Relaxed structures from a DFT study of Rh(CH2CHCH2)2 adsorbed on Al/Rh-terminated RhAl(110)

They can include metastable forms and reference structures, such as a clean host or a free molecule. Learned potentials proposed many of the starting structures, and made any amorphous part.

A slab (Al32C6H10Rh33), relaxed in rev-vdW-DF2 with the first 32 atoms held:
81
Lattice="10.3569 0 0 -3.4523 9.7646 0 0 0 25" pbc="T T F"
Rh 0.863 1.221 6
Al 3.452 1.221 6
Rh 6.042 1.221 6
Al 8.631 1.221 6
Al 0 3.662 6
Rh 2.589 3.662 6
Al 5.178 3.662 6
Rh 7.768 3.662 6
Rh -0.863 6.103 6
Al 1.726 6.103 6
Rh 4.315 6.103 6
Al 6.905 6.103 6
Al -1.726 8.544 6
Rh 0.863 8.544 6
Al 3.452 8.544 6
Rh 6.042 8.544 6
Al 0 0 8.114
Rh 2.589 0 8.114
Al 5.178 0 8.114
Rh 7.768 0 8.114
Rh -0.863 2.441 8.114
Al 1.726 2.441 8.114
Rh 4.315 2.441 8.114
Al 6.905 2.441 8.114
Al -1.726 4.882 8.114
Rh 0.863 4.882 8.114
Al 3.452 4.882 8.114
Rh 6.042 4.882 8.114
Rh -2.589 7.324 8.114
Al 0 7.324 8.114
Rh 2.589 7.324 8.114
Al 5.179 7.324 8.114
Rh 0.893 1.198 10.196
Rh 6.043 1.217 10.175
Al 8.623 1.218 10.232
Rh 2.574 3.671 10.19
Al 5.183 3.657 10.231
Rh 7.766 3.666 10.188
Rh -0.838 6.088 10.224
Rh 4.317 6.101 10.172
Al 3.461 8.549 10.228
Rh 6.047 8.537 10.177
Rh 0.838 8.566 10.207
Al 3.457 1.222 10.261
Al -0.003 3.66 10.269
Al 1.73 6.097 10.276
Al 6.908 6.105 10.261
Al -1.729 8.537 10.283
Rh 9.479 2.399 12.232
Rh 4.32 2.457 12.231
Rh 6.007 4.866 12.249
Rh 2.639 7.357 12.232
Rh 4.31 9.763 12.25
Al 1.725 2.451 12.332
Rh 7.746 7.332 12.285
Al 5.205 0.03 12.403
Al 10.307 0.005 12.367
Rh 0.874 4.847 12.404
Al 8.548 4.796 12.421
Al 3.464 4.886 12.377
Al 5.181 7.327 12.42
Al 0.115 7.386 12.353
Rh 2.558 0.032 12.455
Al 6.893 2.417 12.461
Rh -0.947 6.28 14.124
C 1.383 4.445 14.535
C 3.14 0.023 14.63
C -1.637 9.31 14.636
H 1.717 3.403 14.664
H 1.033 0.302 14.8
H 2.193 5.132 14.82
H 3.343 1.06 14.906
H 7.242 7.78 14.934
H 0.486 9.078 14.871
C -2.024 7.917 15.005
C 0.138 4.716 15.239
H -0.556 3.872 15.328
C -0.087 5.861 16.038
H -1.759 7.762 16.067
H 0.732 6.565 16.221
H -0.864 5.833 16.807

A slab (Al32C6H10Rh33), relaxed in rev-vdW-DF2 with the first 32 atoms held:
81
Lattice="10.3569 0 0 -3.4523 9.7646 0 0 0 25" pbc="T T F"
Rh 0.863 1.221 6
Al 3.452 1.221 6
Rh 6.042 1.221 6
Al 8.631 1.221 6
Al 0 3.662 6
Rh 2.589 3.662 6
Al 5.178 3.662 6
Rh 7.768 3.662 6
Rh -0.863 6.103 6
Al 1.726 6.103 6
Rh 4.315 6.103 6
Al 6.905 6.103 6
Al -1.726 8.544 6
Rh 0.863 8.544 6
Al 3.452 8.544 6
Rh 6.042 8.544 6
Al 0 0 8.114
Rh 2.589 0 8.114
Al 5.178 0 8.114
Rh 7.768 0 8.114
Rh -0.863 2.441 8.114
Al 1.726 2.441 8.114
Rh 4.315 2.441 8.114
Al 6.905 2.441 8.114
Al -1.726 4.882 8.114
Rh 0.863 4.882 8.114
Al 3.452 4.882 8.114
Rh 6.042 4.882 8.114
Rh -2.589 7.324 8.114
Al 0 7.324 8.114
Rh 2.589 7.324 8.114
Al 5.179 7.324 8.114
Rh 0.888 1.204 10.193
Rh 6.036 1.22 10.169
Al 8.614 1.214 10.227
Rh 2.562 3.679 10.199
Al 5.179 3.661 10.233
Rh 7.759 3.669 10.184
Rh -0.85 6.101 10.218
Rh 4.32 6.103 10.174
Rh 6.069 8.518 10.195
Rh 0.835 8.568 10.216
Al 3.459 8.55 10.226
Al 3.457 1.229 10.257
Al -0.01 3.668 10.258
Al 1.726 6.104 10.274
Al 6.906 6.101 10.271
Al -1.721 8.544 10.287
Rh 9.462 2.406 12.22
Rh 4.319 2.464 12.229
Rh 2.634 7.363 12.233
Rh 4.292 9.76 12.243
Al 10.271 0.037 12.341
Al 1.721 2.459 12.334
Rh 6.004 4.878 12.258
Rh 2.553 0.049 12.433
Al 5.191 0.03 12.423
Rh 0.856 4.845 12.397
Al 8.548 4.818 12.37
Al 3.458 4.9 12.364
Al 5.185 7.338 12.439
Rh -2.575 7.389 12.388
Al 0.102 7.351 12.367
Al 6.882 2.411 12.455
Rh -0.922 6.164 14.171
C 1.515 4.242 14.406
C -2.362 7.918 14.51
C -1.851 9.304 14.498
H 1.802 3.183 14.553
C -0.489 9.67 14.614
H 0.854 0.312 14.731
H 2.367 4.858 14.733
H 6.982 7.848 14.924
H 0.232 8.886 14.87
H 3.211 0.899 14.993
C 0.285 4.567 15.135
H -0.433 3.745 15.244
H -1.73 7.317 15.297
C 0.156 5.695 15.969
H 1.009 6.37 16.09
H -0.553 5.679 16.801

A slab (Al32C6H10Rh33), relaxed in rev-vdW-DF2 with the first 32 atoms held:
81
Lattice="10.3569 0 0 -3.4523 9.7646 0 0 0 25" pbc="T T F"
Rh 0.863 1.221 6
Al 3.452 1.221 6
Rh 6.042 1.221 6
Al 8.631 1.221 6
Al 0 3.662 6
Rh 2.589 3.662 6
Al 5.178 3.662 6
Rh 7.768 3.662 6
Rh -0.863 6.103 6
Al 1.726 6.103 6
Rh 4.315 6.103 6
Al 6.905 6.103 6
Al -1.726 8.544 6
Rh 0.863 8.544 6
Al 3.452 8.544 6
Rh 6.042 8.544 6
Al 0 0 8.114
Rh 2.589 0 8.114
Al 5.178 0 8.114
Rh 7.768 0 8.114
Rh -0.863 2.441 8.114
Al 1.726 2.441 8.114
Rh 4.315 2.441 8.114
Al 6.905 2.441 8.114
Al -1.726 4.882 8.114
Rh 0.863 4.882 8.114
Al 3.452 4.882 8.114
Rh 6.042 4.882 8.114
Rh -2.589 7.324 8.114
Al 0 7.324 8.114
Rh 2.589 7.324 8.114
Al 5.179 7.324 8.114
Rh 0.861 1.218 10.193
Al 3.45 1.228 10.228
Rh 6.064 1.205 10.197
Al 0.01 3.666 10.228
Rh 2.589 3.66 10.165
Al 5.168 3.657 10.23
Rh 7.768 3.664 10.175
Rh -0.888 6.119 10.201
Al 1.728 6.094 10.229
Rh 4.319 6.108 10.196
Rh 0.866 8.545 10.175
Rh 6.048 8.549 10.238
Al 8.63 1.212 10.279
Al 6.897 6.107 10.268
Al -1.734 8.539 10.282
Al 3.463 8.543 10.273
Rh 2.63 0.02 12.245
Rh 4.314 2.433 12.226
Rh -0.854 2.494 12.238
Rh 6.021 4.837 12.237
Rh 0.867 4.885 12.225
Rh 2.558 7.295 12.242
Al 5.179 0.012 12.378
Al 0.065 0.075 12.411
Al 6.896 2.442 12.371
Al 3.432 4.846 12.442
Al -1.71 4.887 12.385
Al 0.009 7.318 12.368
Al 5.13 7.281 12.424
Rh 7.746 7.28 12.396
Rh 4.308 9.747 12.395
Al 1.749 2.474 12.453
Rh 6.127 8.642 14.303
C 6.917 0.441 14.401
C -1.914 6.574 14.368
H -1.696 5.493 14.503
H 5.921 0.002 14.598
H 6.809 1.528 14.573
H -1.002 7.109 14.681
H 9.309 1.504 15.156
C 7.284 6.96 15.173
H 6.515 6.189 15.296
C 4.459 9.634 15.319
C 9.093 0.551 15.651
C 7.287 8.07 16.035
H 4.117 8.813 15.964
H -2.166 8.681 16.124
H 9.566 0.409 16.62
H 6.624 8.076 16.903

A slab (Al32C6H10Rh33), relaxed in rev-vdW-DF2 with the first 32 atoms held:
81
Lattice="10.3569 0 0 -3.4523 9.7646 0 0 0 25" pbc="T T F"
Rh 0.863 1.221 6
Al 3.452 1.221 6
Rh 6.042 1.221 6
Al 8.631 1.221 6
Al 0 3.662 6
Rh 2.589 3.662 6
Al 5.178 3.662 6
Rh 7.768 3.662 6
Rh -0.863 6.103 6
Al 1.726 6.103 6
Rh 4.315 6.103 6
Al 6.905 6.103 6
Al -1.726 8.544 6
Rh 0.863 8.544 6
Al 3.452 8.544 6
Rh 6.042 8.544 6
Al 0 0 8.114
Rh 2.589 0 8.114
Al 5.178 0 8.114
Rh 7.768 0 8.114
Rh -0.863 2.441 8.114
Al 1.726 2.441 8.114
Rh 4.315 2.441 8.114
Al 6.905 2.441 8.114
Al -1.726 4.882 8.114
Rh 0.863 4.882 8.114
Al 3.452 4.882 8.114
Rh 6.042 4.882 8.114
Rh -2.589 7.324 8.114
Al 0 7.324 8.114
Rh 2.589 7.324 8.114
Al 5.179 7.324 8.114
Rh 0.863 1.219 10.165
Al 3.442 1.216 10.229
Rh 6.042 1.222 10.175
Al 8.641 1.224 10.229
Al 0.002 3.652 10.229
Rh 2.592 3.667 10.196
Rh 7.743 3.678 10.201
Rh -0.86 6.103 10.175
Rh 4.322 6.107 10.238
Rh 0.885 8.528 10.196
Rh 6.039 8.541 10.194
Al -1.728 8.552 10.228
Al 5.171 3.666 10.268
Al 1.737 6.102 10.272
Al 6.896 6.098 10.282
Al 3.451 8.535 10.279
Rh 7.777 0.052 12.239
Rh -0.86 2.443 12.226
Rh 4.296 2.395 12.237
Rh 0.831 4.854 12.242
Rh -2.549 7.343 12.245
Rh -0.864 9.757 12.226
Al 5.17 0 12.371
Al 1.705 2.405 12.442
Al 6.92 2.445 12.384
Al 3.404 4.839 12.425
Rh 6.02 4.839 12.395
Al -1.717 4.877 12.368
Al 0 7.336 12.376
Rh 2.581 7.305 12.393
Al 5.243 7.397 12.414
Al 0.023 0.033 12.453
Rh 4.397 6.197 14.305
C 6.72 4.135 14.365
C 1.73 7.764 14.394
H 6.946 3.055 14.502
H 0.726 7.341 14.586
H 1.638 8.852 14.571
H 7.627 4.677 14.68
C 5.558 4.513 15.169
H 4.113 8.81 15.195
H 4.791 3.738 15.287
C 2.713 7.173 15.311
C 3.891 7.848 15.67
H 2.362 6.339 15.934
C 5.555 5.619 16.037
H 6.457 6.231 16.131
H 4.347 7.692 16.645
H 4.891 5.617 16.904

A slab (Al32C6H10Rh33), relaxed in rev-vdW-DF2 with the first 32 atoms held:
81
Lattice="10.3569 0 0 -3.4523 9.7646 0 0 0 25" pbc="T T F"
Rh 0.863 1.221 6
Al 3.452 1.221 6
Rh 6.042 1.221 6
Al 8.631 1.221 6
Al 0 3.662 6
Rh 2.589 3.662 6
Al 5.178 3.662 6
Rh 7.768 3.662 6
Rh -0.863 6.103 6
Al 1.726 6.103 6
Rh 4.315 6.103 6
Al 6.905 6.103 6
Al -1.726 8.544 6
Rh 0.863 8.544 6
Al 3.452 8.544 6
Rh 6.042 8.544 6
Al 0 0 8.114
Rh 2.589 0 8.114
Al 5.178 0 8.114
Rh 7.768 0 8.114
Rh -0.863 2.441 8.114
Al 1.726 2.441 8.114
Rh 4.315 2.441 8.114
Al 6.905 2.441 8.114
Al -1.726 4.882 8.114
Rh 0.863 4.882 8.114
Al 3.452 4.882 8.114
Rh 6.042 4.882 8.114
Rh -2.589 7.324 8.114
Al 0 7.324 8.114
Rh 2.589 7.324 8.114
Al 5.179 7.324 8.114
Rh 0.887 1.211 10.196
Rh 6.052 1.215 10.192
Al 0.005 3.666 10.234
Rh 2.588 3.665 10.187
Al 5.175 3.661 10.231
Rh 7.769 3.661 10.172
Rh -0.865 6.103 10.18
Rh 4.293 6.114 10.192
Rh 0.86 8.539 10.182
Rh 6.037 8.549 10.212
Al 3.449 1.225 10.262
Al 8.628 1.222 10.27
Al 1.727 6.099 10.26
Al 6.906 6.101 10.255
Al -1.731 8.537 10.273
Al 3.455 8.551 10.274
Rh -0.855 2.501 12.244
Rh 6.026 4.833 12.237
Al 5.117 0.029 12.322
Rh 7.728 0.015 12.317
Rh 4.315 2.457 12.253
Rh 0.863 4.89 12.259
Rh -2.569 7.301 12.273
Al 0.007 0.138 12.381
Al 1.744 2.461 12.433
Al 6.914 2.451 12.412
Al 3.432 4.891 12.441
Al 8.618 4.891 12.406
Al 5.163 7.198 12.378
Al 0.026 7.305 12.354
Rh 2.595 7.395 12.384
Rh -0.894 9.728 12.383
Rh 6.095 8.524 14.137
H 7.031 0.125 14.539
C 2.971 7.775 14.524
C -0.865 9.256 14.549
H -0.172 8.422 14.74
C 3.93 8.878 14.82
H 3.026 0.422 14.931
H 1.971 8.05 14.898
H 3.274 6.835 15.007
H -2.135 6.832 15.121
C -2.159 8.983 15.189
C -2.681 7.714 15.47
H 0.837 0.083 15.689
C 4.881 8.85 15.867
H 8.651 0.032 16.317
H 7.069 7.561 16.364
H 4.914 7.978 16.529
